Relaxed structures: Fm-3m Au(110) on Fm-3m PbF2(110)

2 cells of Au(110) on 1 of PbF2(110), with [001] along [1-10]; the film is strained by +1.4% and +1.4% in the plane and −1.7% along its normal. The learned potential PET-MAD placed the film on the substrate, for up to three pairs of terminations. DFT then relaxed up to 6 Å on each side of the interface, with the rest of the substrate held and the rest of the film rigid, and the same atoms of each slab alone.

The interface (16 Au, 18 F and 9 Pb atoms), relaxed in r2SCAN+rVV10:
43
Lattice="4.1675 0 0 0 5.8937 0 0 0 43.2" pbc="T T F"
Pb 4.15 5.891 7.209
F 2.086 1.389 7.273
F 2.084 4.497 7.251
F 4.167 1.4 9.114
Pb 2.08 2.947 9.09
F 4.164 4.49 9.108
F 2.083 1.457 11.327
F 2.087 4.429 11.32
Pb 4.163 5.891 11.334
F 0 1.473 13.392
Pb 2.084 2.947 13.392
F 0 4.42 13.392
Pb 0 0 15.475
F 2.084 1.473 15.475
F 2.084 4.42 15.475
F 0 1.473 17.559
Pb 2.084 2.947 17.559
F 0 4.42 17.559
F 2.055 1.457 19.616
F 2.055 4.435 19.616
Pb 4.138 5.893 19.617
F 4.101 1.438 21.774
Pb 2.023 2.945 21.761
F 4.102 4.453 21.774
F 2.038 1.409 23.651
F 2.037 4.478 23.654
Pb 4.063 5.892 23.739
Au 1.693 1.477 26.174
Au 1.693 4.387 26.173
Au 3.772 5.878 27.345
Au 3.776 2.931 27.369
Au 1.663 1.451 28.921
Au 1.663 4.403 28.92
Au 3.734 2.925 30.289
Au 3.737 5.872 30.284
Au 1.646 1.451 31.745
Au 1.646 4.398 31.745
Au 3.73 2.924 33.12
Au 3.73 5.87 33.12
Au 1.647 1.446 34.709
Au 1.647 4.393 34.709
Au 3.733 2.919 35.907
Au 3.733 5.866 35.907

The slab of Fm-3m PbF2(110) alone (18 F and 9 Pb atoms), relaxed in r2SCAN+rVV10:
27
Lattice="4.1675 0 0 0 5.8937 0 0 0 30.24" pbc="T T F"
F 2.086 1.389 6.919
F 2.084 4.497 6.898
Pb 4.15 5.891 6.856
Pb 2.08 2.947 8.736
F 4.167 1.4 8.76
F 4.164 4.49 8.755
F 2.083 1.457 10.974
F 2.087 4.429 10.966
Pb 4.163 5.891 10.981
F 0 1.473 13.038
Pb 2.084 2.947 13.038
F 0 4.42 13.038
Pb 0 0 15.122
F 2.084 1.473 15.122
F 2.084 4.42 15.122
F 0 1.473 17.206
Pb 2.084 2.947 17.206
F 0 4.42 17.206
Pb 0 0.001 19.248
F 2.085 1.457 19.259
F 2.085 4.437 19.259
F 0.001 1.405 21.471
Pb 2.084 2.946 21.48
F 0.001 4.49 21.471
F 2.086 1.386 23.292
F 2.088 4.502 23.295
Pb 4.165 5.893 23.352

The strained slab of Fm-3m Au(110) alone (16 Au atoms), relaxed in r2SCAN+rVV10:
16
Lattice="4.1675 0 0 0 5.8937 0 0 0 23.04" pbc="T T F"
Au 1.543 1.445 6.628
Au 1.543 4.391 6.629
Au 3.629 2.918 7.837
Au 3.629 5.865 7.834
Au 1.556 1.444 9.415
Au 1.555 4.392 9.416
Au 3.642 2.918 10.771
Au 3.642 5.865 10.771
Au 1.559 1.44 12.255
Au 1.559 4.387 12.255
Au 3.642 2.913 13.63
Au 3.642 5.86 13.63
Au 1.56 1.436 15.219
Au 1.56 4.383 15.219
Au 3.645 2.909 16.417
Au 3.645 5.856 16.417
